Relaxed structures from a DFT study of Ti on Si's site in a stack of amorphous SiO2 between Mo(110) electrodes with 1.8 more O per nm²

They can include metastable forms and reference structures, such as a clean host or a free molecule. Learned potentials proposed many of the starting structures, and made any amorphous part.

A periodic cell (Mo80O88Si41Ti), relaxed in r2SCAN:
210
Lattice="10.3305 0 0 -0.961 10.8722 0 0.6395 -0.0669 28.3016" pbc="T T T"
Mo 2.808 4.282 0.047
Mo 8.184 0.465 0.131
Mo 2.973 1.706 0.093
Mo 8.028 3.09 0.053
Mo 5.345 3.762 0.062
Mo 7.774 5.871 0.111
Mo 5.133 6.446 0.05
Mo 2.488 7.171 0.061
Mo -0.064 7.779 0.085
Mo 7.4 8.54 0.068
Mo -0.43 10.675 0.051
Mo 2.14 9.841 0.18
Mo 9.403 1.37 2.216
Mo 6.758 2.083 2.238
Mo 4.17 2.713 2.245
Mo 1.481 3.41 2.208
Mo 9.17 4.091 2.231
Mo 6.536 4.779 2.222
Mo 3.907 5.458 2.208
Mo 8.928 6.796 2.219
Mo 6.261 7.509 2.198
Mo 1.018 8.851 2.243
Mo 8.713 9.51 2.195
Mo 6.048 10.242 2.206
Mo 3.46 10.849 2.185
Mo 1.712 0.705 2.269
Mo 1.25 6.116 2.254
Mo 3.664 8.156 2.254
Mo 8.221 0.358 4.446
Mo 7.989 3.071 4.438
Mo 0.055 5.116 4.449
Mo 7.481 8.519 4.45
Mo 5.596 1.023 4.461
Mo 2.947 1.687 4.454
Mo 0.287 2.403 4.468
Mo 5.345 3.747 4.465
Mo 2.707 4.422 4.451
Mo 7.731 5.803 4.46
Mo 5.09 6.463 4.473
Mo 2.461 7.151 4.468
Mo -0.19 7.834 4.463
Mo 4.867 9.164 4.484
Mo 2.231 9.861 4.488
Mo -0.434 10.557 4.466
Mo 1.472 3.401 6.623
Mo 8.939 6.811 6.644
Mo 1.727 0.702 6.729
Mo 9.421 1.384 6.723
Mo 6.762 2.035 6.71
Mo 4.124 2.691 6.686
Mo 9.166 4.102 6.686
Mo 6.52 4.761 6.681
Mo 3.857 5.466 6.678
Mo 1.244 6.129 6.702
Mo 1.037 8.847 6.676
Mo 8.73 9.551 6.703
Mo 6.059 10.199 6.725
Mo 3.457 10.831 6.668
Mo 6.318 7.479 6.756
Mo 3.702 8.109 6.776
Mo 8.363 0.455 8.829
Mo 3.024 1.571 8.794
Mo 5.202 3.831 8.803
Mo 2.516 4.284 8.836
Mo -0.019 5.065 8.769
Mo 7.525 8.56 8.808
Mo 2.291 9.87 8.824
Mo 5.703 1.055 8.94
Mo 0.206 2.483 8.937
Mo 7.861 3.144 8.942
Mo -0.219 7.867 8.875
Mo -0.351 10.412 8.941
Mo 7.705 5.721 8.976
Mo 5.154 6.374 9.015
Mo 2.514 7.234 8.964
Mo 4.986 9.395 8.97
O 1.913 2.661 10.021
O 6.269 2.718 10.3
O 9.381 6.2 10.323
O 9.996 0.839 10.431
O 6.568 6.097 10.64
O 3.829 6.79 10.623
O 6.526 8.788 10.632
Si 3.683 5.165 10.887
Si 1.129 8.622 10.878
Ti 6.358 4.405 11.341
O 2.093 5.027 11.391
Si 9.58 6.685 11.849
Si 9.651 0.806 12.033
O 1.509 9.793 11.98
O 4.652 4.593 12.06
O 0.636 7.441 12.052
Si 7.235 8.831 12.081
O 8.345 7.602 12.344
O 7.828 10.344 12.284
O 9.04 2.288 12.436
O 10.032 5.012 12.599
O 7.543 4.356 12.841
Si 1.403 4.629 12.753
O 3.872 10.004 13.02
O 0.552 0.65 13.053
O 1.528 3.063 13.072
Si 8.941 3.716 13.208
O 6.178 8.687 13.291
Si 2.29 10.135 13.334
O 2.947 0.805 13.825
Si 1.556 1.62 13.842
O 1.959 5.509 13.946
Si 5.04 9.533 14.038
O 1.925 9.114 14.562
O 6.565 0.034 14.7
O 9.46 3.638 14.745
O 4.391 8.555 15.149
O 5.645 2.555 15.229
O 1.059 1.951 15.352
O 3.861 4.626 15.528
Si 2.405 5.347 15.489
Si 2.875 8.406 15.686
Si 6.381 1.196 15.785
Si 0.205 3.216 15.936
O 2.473 6.869 16.009
Si 5.041 3.737 16.183
O 1.24 4.452 16.214
O 7.847 1.558 16.337
O 6.335 4.595 16.698
O 5.521 0.699 17.063
O 2.766 9.194 17.085
O 9.798 2.783 17.324
O 5.226 6.886 17.306
O 4.362 3.046 17.483
Si 8.707 1.61 17.699
Si 6.402 5.803 17.772
O 0.356 9.784 17.826
O 9.407 0.183 17.945
O 3.116 0.802 17.987
Si 4.537 1.548 18.046
O 7.947 6.263 18.01
Si 1.904 10.08 18.104
O 2.895 6.22 18.83
Si 4.452 6.694 18.76
Si 9.396 10.051 18.753
O 8.699 8.605 18.942
O 7.779 1.843 19.026
O 0.176 6.609 19.031
Si 8.915 7.009 19.113
O 5.578 5.548 19.2
O 5.192 1.588 19.521
O 4.644 8.078 19.531
O 2.325 9.704 19.598
Si 1.587 6.316 19.829
Si 6.671 1.179 20.042
O 5.784 10.425 20.092
O -0.477 10.721 20.161
O 8.361 6.619 20.575
O 1.441 4.943 20.67
Si 5.188 9.044 20.695
O 1.935 7.477 20.897
Si 2.348 9.033 21.056
O 6.409 8.307 21.441
O 6.855 1.721 21.548
O 3.861 9.256 21.631
Si -0.169 10.524 21.748
Si 7.365 7.033 21.765
O 1.212 9.71 21.971
Si 1.296 4.375 22.176
O 6.461 5.78 22.172
O 10.3 3.435 22.261
O 8.847 9.751 22.293
O 1.01 1.029 22.555
O 2.538 3.385 22.592
O 8.914 1.269 23.139
Si 7.337 1.585 23.078
O 8.212 7.409 23.09
Si 10.302 2.095 23.192
O 1.254 5.599 23.246
O 4.904 4.176 23.26
Si 5.756 5.496 23.585
Si 8.38 8.926 23.597
O 7.261 3.011 23.801
Si 3.563 3.518 23.839
O 6.476 0.496 23.91
O 4.816 6.707 24.055
O 7.039 9.362 24.388
O 9.653 9.016 24.592
O 3.975 2.236 24.74
O 0.335 2.567 24.7
O 4.345 9.117 24.73
O 6.816 5.272 24.811
Si 1.76 5.65 24.812
O 2.938 4.55 24.908
Si 5.654 10.08 24.895
O 2.439 7.132 25.063
Si 7.227 3.764 25.21
Si 4.025 7.581 25.158
O 0.465 5.085 25.671
O 8.626 3.628 26.026
O 6.05 3.111 26.129
Si 10.345 3.477 26.053
Si 9.76 8.965 26.17
Si 4.501 2.374 26.315
O 5.73 10.444 26.477
O 4.605 7.408 26.703
O 9.274 7.546 26.849
O 0.907 9.252 26.789
O 8.814 10.065 26.95
O 2.478 5.544 27.227
Mo 6.169 0.853 28.246
Mo 5.509 9.081 28.155
Mo 0.909 2.372 28.288
Mo 0.792 5.081 28.299

A periodic cell (Mo80O88Si41Ti), relaxed in r2SCAN:
210
Lattice="10.3305 0 0 -0.961 10.8722 0 0.6395 -0.0669 28.3016" pbc="T T T"
Mo 0.224 2.463 0.01
Mo 0.108 5.151 0.006
Mo 8.14 0.481 0.143
Mo 2.936 1.732 0.11
Mo 7.986 3.108 0.065
Mo 5.309 3.786 0.075
Mo 2.76 4.307 0.066
Mo 7.732 5.891 0.126
Mo 5.104 6.46 0.054
Mo 2.439 7.202 0.065
Mo -0.108 7.792 0.109
Mo 7.378 8.569 0.075
Mo -0.471 10.699 0.072
Mo 2.087 9.864 0.173
Mo 4.375 0.007 2.195
Mo 9.361 1.394 2.239
Mo 1.443 3.432 2.238
Mo 9.129 4.113 2.249
Mo 6.496 4.792 2.24
Mo 3.861 5.478 2.211
Mo 8.891 6.816 2.227
Mo 6.22 7.529 2.205
Mo 3.617 8.184 2.246
Mo 8.666 9.537 2.207
Mo 6.005 10.265 2.209
Mo 1.666 0.732 2.286
Mo 6.718 2.108 2.255
Mo 4.126 2.734 2.259
Mo 1.206 6.137 2.263
Mo 0.976 8.877 2.264
Mo 8.178 0.387 4.472
Mo 5.544 1.053 4.477
Mo 2.891 1.72 4.48
Mo 0.239 2.429 4.492
Mo 7.948 3.09 4.458
Mo 5.293 3.781 4.491
Mo 2.656 4.441 4.473
Mo 0.009 5.135 4.487
Mo 7.689 5.824 4.463
Mo 5.046 6.497 4.458
Mo 2.424 7.162 4.478
Mo -0.236 7.861 4.474
Mo 7.445 8.544 4.452
Mo 4.814 9.203 4.461
Mo 2.18 9.887 4.483
Mo -0.475 10.595 4.499
Mo 4.338 0.02 6.661
Mo 1.663 0.72 6.735
Mo 4.069 2.714 6.734
Mo 1.433 3.422 6.703
Mo 9.106 4.138 6.707
Mo 6.469 4.798 6.663
Mo 3.833 5.489 6.742
Mo 1.184 6.153 6.722
Mo 8.861 6.851 6.681
Mo 6.27 7.528 6.681
Mo 3.631 8.165 6.707
Mo 0.996 8.863 6.679
Mo 8.673 9.565 6.724
Mo 6.019 10.227 6.711
Mo 9.364 1.407 6.779
Mo 6.712 2.071 6.762
Mo -0.099 5.09 8.798
Mo 4.834 9.298 8.793
Mo 2.228 9.926 8.831
Mo 3.077 1.629 8.914
Mo 0.213 2.526 8.944
Mo 7.829 3.191 8.907
Mo 2.416 4.419 8.941
Mo 7.613 5.818 8.889
Mo 5.092 6.482 8.854
Mo -0.255 7.904 8.906
Mo 7.38 8.601 8.935
Mo -0.383 10.443 8.894
Mo 8.272 0.411 8.971
Mo 5.677 1.032 9.009
Mo 5.131 3.914 8.959
Mo 2.474 7.264 8.973
O 1.871 2.723 10.052
O 7.246 1.754 10.28
O 4.744 2.309 10.333
O 9.984 0.765 10.411
O 9.25 6.218 10.369
O 4.048 6.802 10.651
O 7.029 8.269 10.853
Si 1.231 8.439 10.89
Si 4.028 5.178 10.957
Ti 6.127 3.397 11.32
O 2.363 4.965 11.313
Si 9.688 6.479 11.906
O 1.68 9.618 11.95
Si 9.813 0.622 12.037
O 0.761 7.24 12.018
O 4.851 4.505 12.186
Si 7.541 8.578 12.328
O 8.096 10.116 12.387
O 9.209 2.044 12.548
O 10.173 4.821 12.474
O 7.607 4.033 12.574
Si 1.581 4.516 12.631
O 8.582 7.334 12.72
O 0.84 0.515 12.881
O 1.756 2.962 12.974
O 4.033 9.832 12.994
Si 8.998 3.538 13.118
Si 2.449 10.012 13.3
O 6.373 8.567 13.44
Si 1.743 1.521 13.74
O 3.142 0.7 13.777
O 2.05 5.42 13.85
Si 5.176 9.424 14.071
O 2.042 9.031 14.544
O 6.649 -0.026 14.667
O 9.512 3.583 14.669
O 1.127 1.858 15.21
O 5.727 2.496 15.184
O 4.492 8.494 15.201
Si 2.479 5.259 15.4
O 3.941 4.555 15.454
Si 2.961 8.316 15.687
Si 6.449 1.135 15.75
Si 0.277 3.12 15.825
O 2.543 6.772 15.949
Si 5.103 3.672 16.137
O 1.32 4.348 16.11
O 7.908 1.503 16.31
O 6.375 4.531 16.701
O 5.575 0.628 17.014
O 2.804 9.076 17.098
O 9.899 2.685 17.233
O 5.244 6.814 17.324
O 4.392 2.965 17.413
Si 8.785 1.548 17.657
Si 6.42 5.73 17.787
O 0.403 9.701 17.836
O 9.467 0.114 17.907
O 3.177 0.715 17.945
Si 4.59 1.478 17.995
O 7.959 6.199 18.043
Si 1.954 9.998 18.095
Si 9.435 9.989 18.746
O 2.909 6.176 18.848
Si 4.473 6.626 18.78
O 8.717 8.554 18.942
O 7.86 1.783 18.994
O 0.189 6.565 19.046
Si 8.929 6.961 19.132
O 5.588 5.465 19.21
O 5.261 1.554 19.462
O 4.684 8.006 19.556
O 2.373 9.662 19.6
Si 1.601 6.282 19.844
Si 6.731 1.135 20.003
O 5.808 10.379 20.065
O -0.457 10.674 20.152
O 8.382 6.593 20.604
O 1.445 4.913 20.69
Si 5.215 9.008 20.696
O 1.947 7.449 20.907
Si 2.373 9.003 21.062
O 6.907 1.68 21.513
O 6.441 8.298 21.461
O 3.888 9.224 21.634
Si -0.156 10.495 21.744
Si 7.384 7.017 21.79
O 1.234 9.692 21.967
Si 1.287 4.353 22.195
O 6.461 5.775 22.188
O 10.29 3.412 22.278
O 8.858 9.728 22.294
O 1.008 1.006 22.546
O 2.525 3.362 22.616
Si 7.339 1.555 23.062
O 8.224 7.396 23.12
O 8.915 1.246 23.172
Si 10.307 2.067 23.204
O 4.885 4.173 23.267
O 1.245 5.579 23.261
Si 5.75 5.482 23.597
Si 8.382 8.922 23.608
O 7.223 2.976 23.792
O 6.463 0.463 23.876
Si 3.552 3.509 23.857
O 4.815 6.69 24.082
O 7.037 9.355 24.399
O 9.652 9.04 24.607
O 0.349 2.54 24.711
O 4.335 9.101 24.732
O 3.967 2.225 24.754
O 6.819 5.243 24.813
Si 1.745 5.635 24.829
O 2.926 4.537 24.93
Si 5.642 10.07 24.89
O 2.425 7.122 25.066
Si 7.212 3.728 25.203
Si 4.011 7.57 25.169
O 0.442 5.064 25.677
O 8.612 3.576 26.014
O 6.029 3.107 26.143
Si 10.33 3.452 26.056
Si 9.749 8.992 26.185
Si 4.482 2.369 26.331
O 5.7 10.458 26.47
O 4.575 7.407 26.721
O 0.892 9.288 26.815
O 9.26 7.571 26.857
O 8.79 10.086 26.961
O 2.435 5.564 27.236
Mo 6.132 0.868 28.249
Mo 5.463 9.109 28.17

A periodic cell (Mo80O88Si42), relaxed in r2SCAN:
210
Lattice="10.3305 0 0 -0.961 10.8722 0 0.6395 -0.0669 28.3016" pbc="T T T"
Mo 7.975 3.082 0.045
Mo 2.742 4.283 0.04
Mo 5.086 6.436 0.026
Mo 2.436 7.188 0.044
Mo 7.355 8.541 0.045
Mo 8.131 0.462 0.122
Mo 2.931 1.71 0.086
Mo 5.293 3.768 0.057
Mo 7.701 5.854 0.118
Mo -0.145 7.746 0.094
Mo 2.068 9.841 0.139
Mo -0.487 10.697 0.06
Mo 9.339 1.371 2.221
Mo 6.698 2.08 2.232
Mo 4.106 2.715 2.234
Mo 1.426 3.41 2.21
Mo 9.115 4.085 2.234
Mo 6.484 4.776 2.212
Mo 3.844 5.458 2.181
Mo 1.189 6.12 2.244
Mo 8.885 6.795 2.209
Mo 6.205 7.512 2.178
Mo 3.597 8.161 2.223
Mo 0.955 8.861 2.23
Mo 8.651 9.515 2.189
Mo 5.986 10.242 2.185
Mo 3.396 10.853 2.171
Mo 1.643 0.717 2.266
Mo 5.518 1.019 4.448
Mo 2.862 1.69 4.446
Mo 7.925 3.058 4.439
Mo 2.62 4.422 4.436
Mo 7.67 5.789 4.437
Mo 5.011 6.465 4.421
Mo 2.386 7.14 4.442
Mo 7.424 8.517 4.422
Mo 4.79 9.179 4.439
Mo 8.145 0.364 4.461
Mo 0.201 2.404 4.493
Mo 5.268 3.744 4.463
Mo -0.016 5.109 4.472
Mo -0.254 7.827 4.452
Mo 2.146 9.86 4.465
Mo -0.505 10.554 4.473
Mo 4.304 -0.008 6.641
Mo 6.459 4.737 6.592
Mo 6.258 7.509 6.615
Mo 1.628 0.694 6.714
Mo 4.025 2.693 6.652
Mo 1.405 3.388 6.676
Mo 9.082 4.104 6.708
Mo 3.784 5.477 6.674
Mo 1.173 6.113 6.734
Mo 8.847 6.817 6.669
Mo 3.587 8.159 6.679
Mo 0.967 8.832 6.695
Mo 8.647 9.55 6.693
Mo 5.97 10.195 6.692
Mo 9.327 1.381 6.762
Mo 6.686 2.032 6.75
Mo 5.151 6.45 8.666
Mo 2.914 1.608 8.801
Mo -0.068 5.086 8.805
Mo 7.655 5.795 8.811
Mo 4.703 9.15 8.76
Mo 2.111 9.856 8.82
Mo 8.196 0.255 8.948
Mo 5.485 1.048 8.867
Mo 0.139 2.499 8.945
Mo 7.796 3.237 8.931
Mo 5.105 3.831 8.863
Mo 2.546 4.317 8.937
Mo -0.338 7.876 8.885
Mo 7.309 8.592 8.934
Mo -0.471 10.418 8.934
Mo 2.39 7.147 9.143
O 1.804 2.717 10.048
O 9.26 6.227 10.314
O 4.264 7.091 10.449
O 6.848 0.687 10.508
O 9.864 0.651 10.54
O 2.401 5.479 10.71
Si 4.065 5.462 10.792
O 6.903 8.215 10.797
Si 1.107 8.554 10.931
O 7.411 3.268 11.153
Si 5.628 3.539 11.252
Si 7.096 1.722 11.74
Si 9.596 6.424 11.929
O 0.453 7.506 12.041
O 1.614 9.736 11.963
Si 9.626 0.315 12.146
O 4.912 4.819 12.065
O 5.642 2.214 12.297
Si 7.461 8.369 12.291
O 8.495 9.607 12.331
O 10.056 5.005 12.542
O 8.295 1.147 12.625
O 8.27 7.003 12.663
O 1.492 3.007 13.121
O 3.982 10.006 13.054
O 0.434 0.683 13.196
O 6.292 8.684 13.346
Si 2.382 10.102 13.33
Si 0.694 4.331 13.634
O 2.944 0.748 13.764
Si 1.563 1.58 13.899
O 1.86 5.343 14.128
Si 5.157 9.545 14.078
O 2.045 9.067 14.556
O 6.713 0.033 14.73
O 10.122 3.893 14.936
O 5.86 2.58 15.226
O 4.515 8.583 15.197
O 4.124 4.688 15.427
O 1.291 1.867 15.488
Si 2.618 5.295 15.563
Si 2.994 8.39 15.702
Si 6.576 1.224 15.794
O 2.662 6.842 16.019
Si 0.607 3.192 16.177
Si 5.228 3.759 16.153
O 8.037 1.603 16.358
O 1.747 4.313 16.561
O 6.5 4.595 16.752
O 5.69 0.728 17.06
O 2.849 9.175 17.102
O 5.339 6.877 17.327
O 4.481 3.061 17.416
O 10.032 2.747 17.459
Si 8.866 1.621 17.739
Si 6.521 5.81 17.811
O 0.458 9.808 17.853
O 9.487 0.157 17.977
O 3.255 0.807 17.95
Si 4.667 1.574 18.002
O 8.056 6.29 18.056
Si 2.013 10.096 18.107
Si 4.56 6.704 18.778
Si 9.503 10.06 18.787
O 3.005 6.226 18.863
O 8.818 8.617 19.017
O 7.909 1.861 19.051
O 0.277 6.621 19.051
O 5.692 5.573 19.242
Si 9.022 7.02 19.16
O 5.302 1.633 19.488
O 4.733 8.105 19.527
O 2.42 9.745 19.616
Si 1.689 6.329 19.842
Si 6.766 1.207 20.03
O 5.869 10.452 20.102
O -0.374 10.758 20.184
O 8.463 6.616 20.623
O 1.511 4.956 20.68
Si 5.275 9.067 20.693
O 2.026 7.498 20.908
Si 2.436 9.056 21.064
O 6.492 8.318 21.44
O 6.907 1.75 21.544
O 3.952 9.272 21.641
Si 7.434 7.039 21.781
Si -0.091 10.529 21.768
O 1.297 9.724 21.989
O 10.335 3.423 22.247
Si 1.326 4.375 22.17
O 6.509 5.796 22.186
O 8.914 9.75 22.284
O 1.057 1.024 22.603
O 2.565 3.387 22.595
O 8.941 1.268 23.145
Si 7.366 1.595 23.073
O 8.253 7.424 23.125
Si 10.33 2.094 23.193
O 1.262 5.591 23.249
O 4.927 4.187 23.271
Si 5.779 5.51 23.583
Si 8.418 8.953 23.594
O 7.279 3.013 23.813
Si 3.582 3.529 23.841
O 6.491 0.507 23.897
O 4.825 6.712 24.048
O 7.069 9.39 24.382
O 9.687 9.076 24.597
O 3.975 2.234 24.734
O 0.333 2.582 24.705
O 4.364 9.12 24.72
O 6.826 5.283 24.823
Si 1.761 5.65 24.813
O 2.946 4.553 24.916
Si 5.671 10.09 24.878
O 2.441 7.137 25.054
Si 4.027 7.587 25.142
Si 7.215 3.769 25.216
O 0.451 5.091 25.664
Si 10.327 3.485 26.048
O 8.608 3.627 26.044
O 6.02 3.135 26.13
Si 9.769 9.001 26.173
Si 4.485 2.362 26.31
O 5.722 10.457 26.467
O 4.586 7.41 26.696
O 9.268 7.579 26.823
O 0.906 9.289 26.825
O 8.8 10.085 26.951
O 2.429 5.555 27.218
Mo 5.459 9.085 28.137
Mo 6.115 0.851 28.226
Mo 0.848 2.386 28.293
Mo 0.739 5.075 28.284
